Relaxed crystal structures

Mn3SiO8 (P2), relaxed in r2SCAN+U:
{"group": "P2", "cell": {"a": 4.24, "b": 5.234, "c": 4.73, "beta": 90.47}, "sites": [["Si", "1a", 0, 0.144, 0], ["Mn", "1b", 0, 0.8579, 0.5], ["Mn", "1c", 0.5, 0.6446, 0], ["Mn", "1d", 0.5, 0.3505, 0.5], ["O", "2e", 0.2545, 0.3771, 0.1617], ["O", "2e", 0.2243, 0.1173, 0.6875], ["O", "2e", 0.2683, 0.6122, 0.6671], ["O", "2e", 0.2287, 0.8937, 0.1647]]}

Mn7SiO16 (P2/c), relaxed in r2SCAN+U:
{"group": "P2/c", "cell": {"a": 17.112, "b": 5.265, "c": 4.763, "beta": 90.19}, "sites": [["Si", "2e", 0, 0.1373, 0.25], ["Mn", "4g", 0.1198, 0.3551, 0.7458], ["Mn", "4g", 0.2466, 0.1449, 0.2468], ["Mn", "4g", 0.3735, 0.3556, 0.7482], ["Mn", "2f", 0.5, 0.1441, 0.25], ["O", "4g", 0.0538, 0.1109, 0.9296], ["O", "4g", 0.062, 0.3725, 0.4037], ["O", "4g", 0.1794, 0.3896, 0.0715], ["O", "4g", 0.1881, 0.1138, 0.5787], ["O", "4g", 0.3065, 0.1101, 0.9208], ["O", "4g", 0.3138, 0.3894, 0.4202], ["O", "4g", 0.4325, 0.3865, 0.0796], ["O", "4g", 0.4411, 0.1134, 0.5786]]}

Mn11SiO24 (P2), relaxed in r2SCAN+U:
{"group": "P2", "cell": {"a": 12.843, "b": 5.279, "c": 4.781, "beta": 90.07}, "sites": [["Si", "1a", 0, 0.144, 0], ["Mn", "1b", 0, 0.8629, 0.5], ["Mn", "2e", 0.163, 0.6432, -0.0026], ["Mn", "2e", 0.1636, 0.3546, 0.4983], ["Mn", "2e", 0.3317, 0.1423, -0.0022], ["Mn", "2e", 0.3316, 0.8542, 0.4976], ["Mn", "1c", 0.5, 0.6414, 0], ["Mn", "1d", 0.5, 0.3551, 0.5], ["O", "2e", 0.0837, 0.376, 0.1584], ["O", "2e", 0.0736, 0.1199, 0.6873], ["O", "2e", 0.0877, 0.6164, 0.6637], ["O", "2e", 0.0751, 0.8946, 0.1638], ["O", "2e", 0.2427, 0.3875, 0.8246], ["O", "2e", 0.2533, 0.1112, 0.3282], ["O", "2e", 0.2428, 0.6079, 0.3231], ["O", "2e", 0.2527, 0.8872, 0.826], ["O", "2e", 0.4219, 0.3848, 0.1706], ["O", "2e", 0.4103, 0.1113, 0.6692], ["O", "2e", 0.4218, 0.6124, 0.6707], ["O", "2e", 0.4099, 0.8854, 0.1684]]}

Mn11SiO24 (Pmmm), relaxed in r2SCAN+U:
{"group": "Pmmm", "cell": {"a": 6.186, "b": 6.179, "c": 8.586}, "sites": [["Si", "1a", 0, 0, 0], ["Mn", "2q", 0, 0, 0.3305], ["Mn", "1f", 0.5, 0.5, 0], ["Mn", "2t", 0.5, 0.5, 0.3329], ["Mn", "2s", 0.5, 0, 0.1648], ["Mn", "1d", 0.5, 0, 0.5], ["Mn", "2r", 0, 0.5, 0.1647], ["Mn", "1g", 0, 0.5, 0.5], ["O", "2i", 0.2975, 0, 0], ["O", "4w", 0.3047, 0, 0.3324], ["O", "2k", 0.1959, 0.5, 0], ["O", "4x", 0.1945, 0.5, 0.332], ["O", "4u", 0, 0.1886, 0.1564], ["O", "2n", 0, 0.1943, 0.5], ["O", "4v", 0.5, 0.3047, 0.1662], ["O", "2p", 0.5, 0.305, 0.5]]}

Mn11SiO24 (Cmmm), relaxed in r2SCAN+U:
{"group": "Cmmm", "cell": {"a": 6.187, "b": 6.177, "c": 17.172}, "sites": [["Si", "2a", 0, 0, 0], ["Mn", "4k", 0, 0, 0.1636], ["Mn", "4k", 0, 0, 0.3319], ["Mn", "2d", 0, 0, 0.5], ["Mn", "4l", 0, 0.5, 0.0806], ["Mn", "4l", 0, 0.5, 0.2481], ["Mn", "4l", 0, 0.5, 0.416], ["O", "4g", 0.2961, 0, 0], ["O", "8o", 0.3051, 0, 0.1642], ["O", "8o", 0.3052, 0, 0.332], ["O", "4h", 0.3053, 0, 0.5], ["O", "8n", 0, 0.189, 0.0773], ["O", "8n", 0, 0.1947, 0.2478], ["O", "8n", 0, 0.1947, 0.4159]]}
